Relaxed surfaces of AuIr9Zr10Sb8Ge2 (Cm)

Miller indices refer to the conventional cell with roughly a = 7.7 Å, b = 22.2 Å, c = 7.7 Å, beta = 109.5°. A slab's termination, or an adsorbate's site, needn't be the most stable one. Unless it was free, the lattice is the bulk crystal's, which may come from another functional.

A (010) slab (1 Au, 2 Ge, 9 Ir, 8 Sb and 10 Zr atoms), relaxed in r2SCAN+rVV10 with the first 6 atoms held:
30
Lattice="7.7046 0 0 -2.5652 7.2624 0 0 0 23.8988" pbc="T T F"
Ir 7.701 0.002 11.903
Zr 2.543 0.897 11.918
Ir 2.557 3.641 11.939
Zr 5.141 4.566 11.914
Sb -0.006 2.732 11.966
Sb 2.558 6.361 11.958
Sb -0.026 2.791 7.331
Sb 2.497 6.36 7.334
Zr 2.635 0.885 7.573
Zr 5.183 4.484 7.574
Au -2.489 7.209 7.555
Ir 2.636 3.585 7.674
Ir 3.79 0.014 9.728
Zr 6.431 0.901 9.714
Ir 6.393 3.681 9.724
Zr 1.277 4.545 9.678
Sb 3.881 2.705 9.776
Ge -1.212 6.305 9.836
Sb 3.862 2.714 14.129
Sb -1.272 6.351 14.138
Ir 3.83 0.016 14.247
Zr 6.412 0.924 14.209
Ir 6.375 3.664 14.193
Zr 1.267 4.542 14.216
Ir 2.583 3.656 16.215
Ge 2.772 6.214 16.166
Ir 5.115 7.246 16.213
Zr 2.515 0.946 16.339
Zr 5.147 4.533 16.375
Sb -0.055 2.762 16.606

A (010) slab (1 Au, 2 Ge, 9 Ir, 8 Sb and 10 Zr atoms), relaxed in r2SCAN+rVV10:
30
Lattice="7.7046 0 0 -2.5652 7.2624 0 0 0 23.9328" pbc="T T F"
Sb -0.088 2.787 7.328
Sb 2.481 6.418 7.328
Zr 2.531 0.906 7.629
Zr 5.127 4.575 7.629
Ir 2.585 3.621 7.715
Ir -2.52 7.231 7.754
Zr 6.442 0.893 9.656
Zr 1.283 4.541 9.675
Ge -1.189 6.289 9.678
Ir 3.797 0.013 9.753
Sb 3.887 2.7 9.78
Ir 6.391 3.679 9.753
Zr 2.56 0.874 11.966
Sb 0.015 2.789 11.966
Ir 2.596 3.612 11.966
Zr 5.167 4.557 11.966
Sb 2.514 6.32 11.966
Au -2.536 7.242 11.966
Ir 3.797 0.013 14.18
Sb 3.887 2.7 14.153
Ir 6.391 3.679 14.18
Zr 6.442 0.893 14.277
Zr 1.283 4.541 14.258
Ge -1.189 6.289 14.255
Ir 2.585 3.621 16.218
Ir -2.52 7.231 16.179
Zr 2.531 0.906 16.303
Zr 5.127 4.575 16.303
Sb -0.088 2.787 16.605
Sb 2.481 6.418 16.605

A (001) slab (2 Au, 4 Ge, 18 Ir, 16 Sb and 20 Zr atoms), relaxed in r2SCAN+rVV10 with the first 30 atoms held:
60
Lattice="7.7046 0 0 -3.8523 11.1157 0 0 0 27.7658" pbc="T T F"
Sb 0.003 0 11.224
Sb 3.841 2.224 11.169
Sb -0.006 4.466 11.17
Sb 3.846 6.649 11.17
Sb -0.011 8.892 11.169
Ir 2.574 0 12.065
Ir 6.412 2.217 12.091
Ir 2.557 4.439 12.078
Ir -1.295 6.677 12.078
Ir 2.56 8.899 12.091
Zr 5.159 0 12.979
Zr 1.25 2.241 13.001
Zr 5.141 4.414 13.003
Zr 1.289 6.702 13.003
Zr -2.603 8.875 13.001
Sb 2.511 0 14.769
Ge 6.465 2.306 14.762
Sb 2.558 4.458 14.798
Sb -1.294 6.658 14.798
Ge 2.612 8.81 14.762
Au 5.179 0 15.672
Ir 1.26 2.218 15.703
Ir 5.135 4.403 15.702
Ir 1.283 6.713 15.702
Ir -2.593 8.898 15.703
Zr 0.006 0 16.587
Zr 3.862 2.256 16.604
Zr -0.022 4.418 16.596
Zr 3.83 6.698 16.596
Zr 0.01 8.86 16.604
Sb 5.037 0 7.532
Sb 5.131 4.456 7.648
Sb 1.279 6.66 7.648
Ge 1.331 2.307 7.945
Ge -2.522 8.809 7.945
Au 0.028 0 8.323
Ir 3.799 2.233 8.48
Ir 0.022 4.386 8.48
Ir 3.874 6.729 8.48
Ir -0.053 8.883 8.48
Zr 2.563 0 9.298
Zr 6.407 2.217 9.299
Zr 2.573 4.463 9.328
Zr -1.279 6.653 9.328
Zr 2.555 8.899 9.299
Sb 1.28 2.223 18.448
Sb -2.572 8.893 18.448
Sb 5.13 0 18.531
Sb 5.135 4.46 18.451
Sb 1.282 6.655 18.451
Ir 0.001 0 19.338
Ir 3.847 2.235 19.334
Ir -0.004 4.441 19.346
Ir 3.848 6.674 19.346
Ir -0.006 8.881 19.334
Zr 2.544 0 20.19
Zr 6.424 2.239 20.194
Zr 2.566 4.447 20.196
Zr -1.286 6.669 20.196
Zr 2.572 8.877 20.194

A (15-1) slab (3 Au, 6 Ge, 27 Ir, 24 Sb and 30 Zr atoms), relaxed in r2SCAN+rVV10 with the first 30 atoms held:
90
Lattice="8.8969 0 0 -2.2295 19.2552 0 0 0 24.1456" pbc="T T F"
Sb 2.277 1.312 11.149
Sb 6.62 1.313 11.148
Sb 4.448 12.834 11.146
Ge 6.668 16.599 11.131
Sb -0.001 5.148 11.161
Sb 2.219 9.004 11.17
Sb 6.673 9.007 11.179
Sb -0.006 12.842 11.151
Sb 2.22 16.7 11.159
Ge 4.447 5.141 11.265
Ir 4.446 7.681 12.038
Ir 2.236 3.865 12.059
Ir 6.658 3.868 12.058
Ir -0.002 7.711 12.061
Ir 2.221 11.582 12.109
Ir 6.67 11.571 12.073
Ir -0.018 15.427 12.066
Ir 4.457 15.425 12.069
Au 6.668 19.216 12.104
Ir 2.219 19.251 12.079
Zr 2.246 6.411 12.949
Zr 6.668 14.146 12.944
Zr 0.001 2.58 13.015
Zr 4.447 2.613 12.973
Zr 6.647 6.414 12.952
Zr 0.021 10.299 13.003
Zr 4.422 10.298 12.999
Zr 2.222 14.095 12.962
Zr -0.019 17.96 12.992
Zr 4.458 17.959 12.993
Sb 2.146 6.482 7.564
Sb 6.746 6.48 7.562
Sb 4.446 10.27 7.642
Sb 0 17.992 7.649
Sb 4.438 17.989 7.647
Sb 0 2.556 7.68
Sb 2.205 14.118 7.684
Sb 6.684 14.116 7.665
Ge 4.448 2.47 7.958
Ge -0.002 10.281 8.012
Au 4.446 5.112 8.364
Ir 2.255 1.319 8.492
Ir 6.641 1.32 8.491
Ir -0.002 5.121 8.476
Ir 2.184 9.014 8.481
Ir 6.708 9.01 8.48
Ir -0.002 12.799 8.488
Ir 4.445 12.857 8.472
Ir 2.215 16.692 8.467
Ir 6.672 16.71 8.491
Zr 2.238 3.888 9.327
Zr 6.657 3.888 9.326
Zr -0.004 7.711 9.339
Zr 4.448 7.695 9.326
Zr 2.228 11.557 9.321
Zr 6.663 11.555 9.316
Zr -0.029 15.425 9.345
Zr 4.468 15.426 9.342
Zr 2.22 19.237 9.319
Zr 6.667 19.226 9.316
Sb 4.449 0.037 14.796
Sb 2.227 3.866 14.827
Sb 6.669 3.868 14.826
Sb 0 7.705 14.802
Sb 4.445 7.71 14.808
Ge 2.221 11.483 14.785
Sb 6.67 11.547 14.781
Sb -0.037 15.416 14.803
Sb 4.478 15.417 14.804
Ge 0 0.004 14.941
Ir 0 2.54 15.661
Ir 4.448 2.582 15.694
Ir 2.221 6.425 15.697
Ir 6.673 6.432 15.713
Ir 0.016 10.298 15.697
Ir 4.427 10.298 15.692
Ir 6.669 14.1 15.715
Ir -0.014 17.995 15.69
Ir 4.453 17.995 15.69
Au 2.221 14.09 15.862
Zr 2.197 1.275 16.512
Zr 6.7 1.276 16.511
Zr -0.001 5.148 16.54
Zr 2.22 9.034 16.511
Zr 6.672 8.995 16.538
Zr -0.043 12.771 16.533
Zr 4.484 12.77 16.531
Zr 6.668 16.737 16.51
Zr 2.22 16.794 16.544
Zr 4.447 5.154 16.554

A (15-3) slab (5 Au, 10 Ge, 45 Ir, 40 Sb and 50 Zr atoms), relaxed in r2SCAN+rVV10 with the first 30 atoms held:
150
Lattice="13.3401 0 0 -5.9362 20.97 0 0 0 24.0215" pbc="T T F"
Sb 5.958 12.044 11.947
Zr 11.883 0.527 12.019
Ir 3.715 1.062 11.99
Sb 8.874 1.635 11.999
Zr 5.922 2.648 11.958
Ir 11.109 3.171 11.985
Sb 2.95 3.671 11.978
Zr -0.035 4.739 11.985
Ir 5.201 5.25 11.98
Zr 7.412 6.796 12.001
Ir -0.78 7.333 11.973
Sb 4.446 7.874 11.986
Zr 1.493 8.946 12.013
Ir 6.664 9.434 12.001
Sb -1.475 9.976 11.995
Zr 8.913 11.044 11.976
Ir 0.773 11.548 12.016
Zr 2.931 13.093 11.986
Ir 8.153 13.635 11.973
Sb -0.014 14.164 11.983
Zr -2.983 15.189 11.96
Ir 2.22 15.755 11.99
Sb 7.409 16.263 11.987
Zr 4.429 17.302 12.015
Ir -3.715 17.834 11.982
Ge 1.394 18.296 11.992
Zr -1.448 19.398 11.992
Au 3.686 19.89 12.032
Sb -4.434 20.457 11.998
Ge 10.429 5.753 12.075
Sb 10.291 5.795 7.26
Sb 4.364 7.899 7.346
Sb -1.55 9.985 7.342
Sb -0.066 14.205 7.349
Sb 1.42 18.367 7.338
Sb 8.784 1.618 7.353
Sb 2.901 3.706 7.352
Sb 7.346 16.33 7.37
Zr 11.779 0.587 7.599
Zr 5.928 2.667 7.638
Zr -0.02 4.726 7.603
Zr 7.345 6.807 7.593
Zr 1.449 8.924 7.601
Zr 8.944 10.983 7.585
Zr 2.922 13.125 7.591
Au 8.232 13.596 7.61
Zr -2.898 15.208 7.602
Zr 4.41 17.303 7.596
Zr -1.452 19.391 7.573
Ir 3.682 1.006 7.719
Ir 11.114 3.133 7.736
Ir -0.728 7.329 7.73
Ir 6.703 9.438 7.733
Ir 0.774 11.548 7.713
Ir 2.259 15.71 7.732
Ir -3.667 17.872 7.719
Ir 3.718 19.941 7.743
Ir 5.279 5.244 7.757
Ge 6.125 11.939 7.781
Ge -4.212 20.364 7.775
Ir -0.003 0.019 9.707
Zr 2.23 1.59 9.714
Zr 3.757 5.76 9.723
Zr -2.171 7.871 9.749
Zr 5.169 9.937 9.719
Zr -0.762 12.077 9.709
Ir 4.432 12.597 9.717
Zr 6.683 14.17 9.737
Zr -5.168 18.346 9.728
Sb 5.264 19.379 9.749
Zr 2.194 20.433 9.722
Sb 5.21 0.521 9.788
Ir 7.365 2.146 9.772
Sb -0.714 2.617 9.804
Zr 9.629 3.658 9.752
Ir 1.436 4.221 9.761
Ge 6.628 4.667 9.799
Au 8.897 6.259 9.803
Sb 0.785 6.81 9.805
Ir 2.927 8.407 9.759
Sb 8.177 8.955 9.811
Ir 10.334 10.553 9.756
Sb 2.244 11.004 9.791
Ir -1.566 14.674 9.752
Sb 3.738 15.191 9.807
Zr 0.767 16.28 9.753
Ir 5.888 16.779 9.767
Sb -2.186 17.299 9.8
Ir -0.007 18.892 9.779
Ge -3.627 13.087 9.877
Ir 13.265 0.001 14.193
Sb 5.227 0.525 14.172
Ir 7.38 2.117 14.236
Sb -0.696 2.63 14.188
Zr 9.671 3.712 14.242
Sb 6.707 4.703 14.165
Zr 3.698 5.795 14.24
Ir 8.849 6.315 14.198
Sb 0.773 6.813 14.169
Zr 11.115 7.831 14.222
Ir 2.932 8.432 14.216
Sb 8.182 8.924 14.179
Ir 10.348 10.501 14.215
Ge 2.171 10.951 14.178
Zr -0.701 12.067 14.246
Sb -3.673 13.096 14.193
Ir -1.531 14.7 14.208
Sb 3.716 15.236 14.182
Zr 0.744 16.282 14.223
Ir 5.88 16.817 14.208
Sb -2.205 17.296 14.173
Ir -0.022 18.895 14.193
Zr 2.219 1.554 14.255
Ir 1.498 4.216 14.292
Zr 5.164 9.93 14.268
Au 4.414 12.548 14.294
Zr 6.707 14.192 14.26
Zr 8.132 18.359 14.26
Ge 5.281 19.356 14.282
Zr 2.229 20.404 14.284
Ge 3.18 3.548 16.177
Ir -0.715 7.319 16.239
Ir 0.814 11.547 16.217
Ir 2.212 15.683 16.241
Ir 3.771 19.883 16.212
Zr 11.835 0.51 16.336
Ir 3.742 1.075 16.254
Ir 11.144 3.173 16.252
Zr 1.477 8.957 16.344
Ir 6.706 9.468 16.271
Ir 8.122 13.595 16.255
Ir -3.681 17.822 16.259
Zr 5.974 2.564 16.444
Zr -0.072 4.76 16.386
Zr 7.475 6.86 16.414
Zr 8.966 10.985 16.419
Ge 6.232 11.944 16.357
Zr 2.801 13.123 16.418
Zr -3 15.218 16.374
Zr 4.422 17.325 16.353
Zr -1.498 19.4 16.373
Au 5.229 5.218 16.464
Sb 8.845 1.585 16.618
Sb 10.291 5.826 16.645
Sb 4.386 7.942 16.614
Sb -1.517 9.975 16.623
Sb -0.132 14.204 16.637
Sb 7.327 16.284 16.631
Sb 1.394 18.363 16.627
Sb -4.522 20.482 16.624

A (101) slab (5 Au, 10 Ge, 45 Ir, 40 Sb and 50 Zr atoms), relaxed in r2SCAN+rVV10 with the first 30 atoms held:
150
Lattice="12.5782 0 0 0 22.2314 0 0 0 24.0024" pbc="T T F"
Sb 7.896 0 11.948
Zr 4.701 0 12.016
Zr 10.991 0 11.986
Ir 3.165 2.217 12.013
Ir 9.457 2.218 11.988
Zr 4.73 4.414 12.025
Zr 11.02 4.418 11.977
Sb 1.583 4.466 12.004
Sb 7.875 4.458 11.999
Ir 3.16 6.677 12.001
Ir 9.438 6.713 12.001
Ge 7.81 8.81 12.001
Sb 1.587 8.892 12.001
Zr 4.76 8.875 12
Zr 10.998 8.86 12.002
Ir 3.138 11.116 12.001
Au 9.385 11.116 12.001
Sb 1.587 13.34 12.001
Zr 4.76 13.356 12
Ge 7.81 13.421 12.001
Zr 10.998 13.372 12.002
Ir 9.438 15.519 12.001
Ir 3.16 15.554 12.001
Sb 1.583 17.765 12.004
Zr 4.73 17.818 12.025
Sb 7.875 17.773 11.999
Zr 11.02 17.813 11.977
Ir 3.165 20.014 12.013
Ir 9.457 20.013 11.988
Sb 1.606 0 12.054
Sb 1.486 0 7.284
Sb 7.756 0 7.363
Sb 1.497 4.456 7.354
Sb 7.789 4.455 7.371
Sb 7.79 8.893 7.352
Sb 7.79 13.338 7.352
Sb 1.497 17.776 7.354
Sb 7.789 17.776 7.371
Zr 4.697 0 7.625
Zr 10.932 0 7.647
Zr 4.713 4.446 7.612
Zr 10.991 4.397 7.646
Zr 4.774 8.861 7.559
Zr 10.94 8.869 7.6
Au 3.195 11.116 7.559
Zr 4.774 13.371 7.559
Zr 10.94 13.362 7.6
Zr 4.713 17.785 7.612
Zr 10.991 17.835 7.646
Ir 3.17 2.237 7.737
Ir 3.165 6.712 7.728
Ir 9.47 6.688 7.743
Ir 9.46 11.116 7.748
Ir 3.165 15.519 7.728
Ir 9.47 15.543 7.743
Ir 3.17 19.994 7.737
Ir 9.511 2.203 7.777
Ge 1.795 8.849 7.8
Ge 1.795 13.383 7.8
Ir 9.511 20.028 7.777
Zr 7.916 2.234 9.729
Zr 1.589 2.265 9.728
Zr 1.583 6.636 9.737
Ir 12.575 8.889 9.725
Zr 1.569 11.116 9.748
Zr 7.849 11.116 9.75
Ir 12.575 13.342 9.725
Zr 1.583 15.596 9.737
Zr 1.589 19.966 9.728
Zr 7.916 19.998 9.729
Ir 6.245 0 9.782
Au 12.552 0 9.775
Sb 4.767 2.228 9.81
Ge 10.994 2.286 9.81
Ir 12.535 4.401 9.776
Ir 6.258 4.454 9.778
Sb 4.757 6.669 9.809
Zr 7.887 6.717 9.759
Sb 11.052 6.655 9.806
Ir 6.272 8.907 9.784
Sb 4.76 11.116 9.843
Sb 11.09 11.116 9.755
Ir 6.272 13.324 9.784
Zr 7.887 15.515 9.759
Sb 4.757 15.563 9.809
Sb 11.052 15.576 9.806
Ir 6.258 17.777 9.778
Ir 12.535 17.831 9.776
Ge 10.994 19.946 9.81
Sb 4.767 20.004 9.81
Au 6.264 0 14.226
Ir 12.536 0 14.222
Sb 11.05 2.22 14.192
Ge 4.71 2.293 14.192
Ir 6.245 4.418 14.22
Ir 12.548 4.437 14.233
Sb 4.76 6.668 14.2
Zr 7.884 6.71 14.238
Sb 11.049 6.656 14.189
Ir 6.275 8.905 14.217
Sb 4.762 11.116 14.158
Sb 11.089 11.116 14.247
Ir 6.275 13.327 14.217
Zr 7.884 15.521 14.238
Sb 4.76 15.563 14.2
Sb 11.049 15.576 14.189
Ir 6.245 17.813 14.22
Ir 12.548 17.795 14.233
Ge 4.71 19.939 14.192
Sb 11.05 20.011 14.192
Zr 1.631 2.227 14.274
Zr 7.872 2.274 14.273
Zr 1.589 6.643 14.269
Ir 12.576 8.892 14.28
Zr 1.572 11.116 14.256
Zr 7.849 11.116 14.251
Ir 12.576 13.339 14.28
Zr 1.589 15.588 14.269
Zr 1.631 20.005 14.274
Zr 7.872 19.958 14.273
Ir 3.23 2.211 16.226
Ge 1.8 8.851 16.205
Ge 1.8 13.38 16.205
Ir 3.23 20.021 16.226
Ir 9.451 2.23 16.264
Ir 3.163 6.713 16.273
Ir 9.47 6.689 16.262
Ir 9.46 11.116 16.254
Ir 3.163 15.518 16.273
Ir 9.47 15.543 16.262
Ir 9.451 20.001 16.264
Zr 4.647 0 16.353
Zr 10.983 0 16.38
Zr 4.717 4.404 16.354
Zr 10.985 4.437 16.391
Zr 4.775 8.861 16.443
Zr 10.941 8.871 16.403
Au 3.201 11.116 16.445
Zr 4.775 13.37 16.443
Zr 10.941 13.361 16.403
Zr 4.717 17.827 16.354
Zr 10.985 17.795 16.391
Sb 1.472 0 16.638
Sb 1.51 4.443 16.638
Sb 7.777 4.467 16.644
Sb 7.791 8.894 16.648
Sb 7.791 13.338 16.648
Sb 1.51 17.789 16.638
Sb 7.777 17.765 16.644
Sb 7.768 0 16.722

A (35-1) slab (5 Au, 10 Ge, 45 Ir, 40 Sb and 50 Zr atoms), relaxed in r2SCAN+rVV10 with the first 30 atoms held:
150
Lattice="14.7474 0 0 4.0221 18.9645 0 0 0 24.0243" pbc="T T F"
Sb 6.048 12.834 11.948
Zr 10.069 0.453 11.959
Ir 3.322 1.876 11.974
Zr 6.06 2.397 11.991
Sb 11.425 3.262 12.001
Ir 14.087 3.772 11.987
Zr 1.998 4.228 11.985
Ge 7.279 5.194 11.994
Au 10.024 5.703 12.034
Zr 12.756 6.177 12.022
Sb 3.344 7.096 11.983
Ir 6.053 7.57 11.994
Zr 8.707 8.051 12.017
Sb 14.094 9.01 11.994
Ir 2.046 9.498 12.018
Zr 4.663 9.942 11.989
Sb 10.065 10.899 11.989
Ir 12.74 11.369 11.984
Zr 15.454 11.841 12.018
Ir 8.724 13.276 11.973
Zr 11.38 13.752 11.963
Sb 16.767 14.691 11.988
Ir 4.689 15.172 12.003
Zr 7.414 15.64 11.977
Sb 12.736 16.586 11.982
Ir 15.435 17.073 11.978
Zr 18.088 17.558 12.002
Sb 8.737 18.492 12.003
Ir 11.411 18.962 11.992
Ge 0.7 1.472 12.077
Sb 0.633 1.345 7.26
Sb 7.324 5.132 7.345
Sb 3.315 7.032 7.349
Sb 16.75 14.645 7.34
Sb 8.68 18.427 7.335
Sb 11.347 3.208 7.357
Sb 10.07 10.802 7.374
Sb 12.744 16.523 7.362
Zr 10.095 0.437 7.641
Zr 6.024 2.34 7.61
Zr 1.998 4.242 7.603
Zr 12.714 6.059 7.602
Zr 8.678 8.026 7.6
Zr 4.662 9.915 7.591
Zr 15.437 11.882 7.559
Au 8.76 13.358 7.614
Zr 11.46 13.802 7.602
Zr 7.405 15.706 7.586
Zr 18.066 17.51 7.594
Ir 7.392 0.02 7.712
Ir 3.356 1.911 7.729
Ir 14.062 3.799 7.736
Ir 10.066 5.685 7.744
Ir 6.027 7.625 7.729
Ir 16.735 9.504 7.73
Ir 12.802 11.382 7.725
Ir 4.735 15.198 7.735
Ge 14.2 9.241 7.787
Ge 6.1 13.036 7.792
Ir 15.506 17.134 7.766
Zr 9.353 4.259 9.729
Sb 10.767 7.18 9.749
Ir 13.417 7.567 9.704
Zr 16.106 8.046 9.729
Zr 12.079 9.974 9.726
Ir 5.364 11.363 9.713
Zr 8.065 11.852 9.737
Zr 3.997 13.758 9.719
Zr 14.776 15.694 9.724
Zr 10.726 17.526 9.698
Au 14.734 0.03 9.807
Zr 2.729 0.511 9.753
Sb 8.061 1.436 9.792
Ir 10.729 1.833 9.776
Zr 13.396 2.377 9.756
Sb 4.049 3.353 9.799
Ir 6.712 3.766 9.787
Sb 14.763 5.235 9.804
Ir 2.669 5.639 9.755
Zr 5.409 6.162 9.754
Sb 6.713 9.041 9.805
Ir 9.356 9.452 9.767
Sb 2.691 10.933 9.795
Sb 13.44 12.834 9.808
Ir 16.08 13.254 9.753
Ir 12.007 15.118 9.761
Sb 5.417 16.586 9.814
Ir 8.066 16.997 9.76
Ge 16.03 18.503 9.804
Ge 9.432 14.775 9.88
Zr 2.666 0.507 14.234
Sb 8.08 1.452 14.171
Ir 10.723 1.861 14.238
Sb 4.051 3.344 14.173
Ir 6.716 3.769 14.187
Sb 14.774 5.246 14.195
Ir 2.669 5.644 14.209
Zr 5.39 6.151 14.221
Ir 13.356 7.533 14.185
Zr 16.113 8.078 14.243
Sb 6.733 8.995 14.186
Ir 9.378 9.421 14.207
Ge 2.596 10.907 14.184
Sb 13.412 12.821 14.175
Ir 16.09 13.22 14.226
Sb 9.415 14.73 14.189
Zr 14.761 15.618 14.245
Sb 5.395 16.611 14.182
Ir 8.036 17.041 14.228
Sb 16.109 18.529 14.165
Ir 4.013 18.919 14.202
Zr 13.465 2.376 14.255
Zr 9.368 4.307 14.285
Ge 10.766 7.209 14.282
Zr 12.054 9.931 14.251
Au 5.312 11.379 14.3
Zr 8.093 11.849 14.251
Zr 3.981 13.756 14.273
Ir 12.091 15.169 14.297
Zr 10.722 17.559 14.26
Ir 10.072 5.769 16.213
Ir 5.988 7.611 16.243
Ir 2.05 9.514 16.217
Ir 12.72 11.408 16.247
Ir 8.693 13.283 16.244
Ge 12.81 16.833 16.182
Ir 7.438 0.013 16.26
Ir 3.39 1.921 16.255
Ir 14.095 3.806 16.262
Zr 12.705 6.162 16.336
Zr 15.425 11.808 16.345
Ge 6.181 13.101 16.346
Ir 4.745 15.178 16.272
Zr 10.06 0.551 16.448
Zr 6.047 2.371 16.373
Zr 2.007 4.221 16.373
Zr 8.71 8.023 16.353
Zr 4.571 9.823 16.414
Zr 11.36 13.679 16.391
Zr 7.413 15.71 16.428
Zr 18.185 17.565 16.419
Au 15.438 17.113 16.463
Sb 0.662 1.335 16.646
Sb 11.362 3.277 16.625
Sb 7.324 5.15 16.629
Sb 3.289 6.981 16.637
Sb 14.036 8.931 16.617
Sb 10.005 10.813 16.629
Sb 16.774 14.594 16.618
Sb 8.717 18.456 16.637
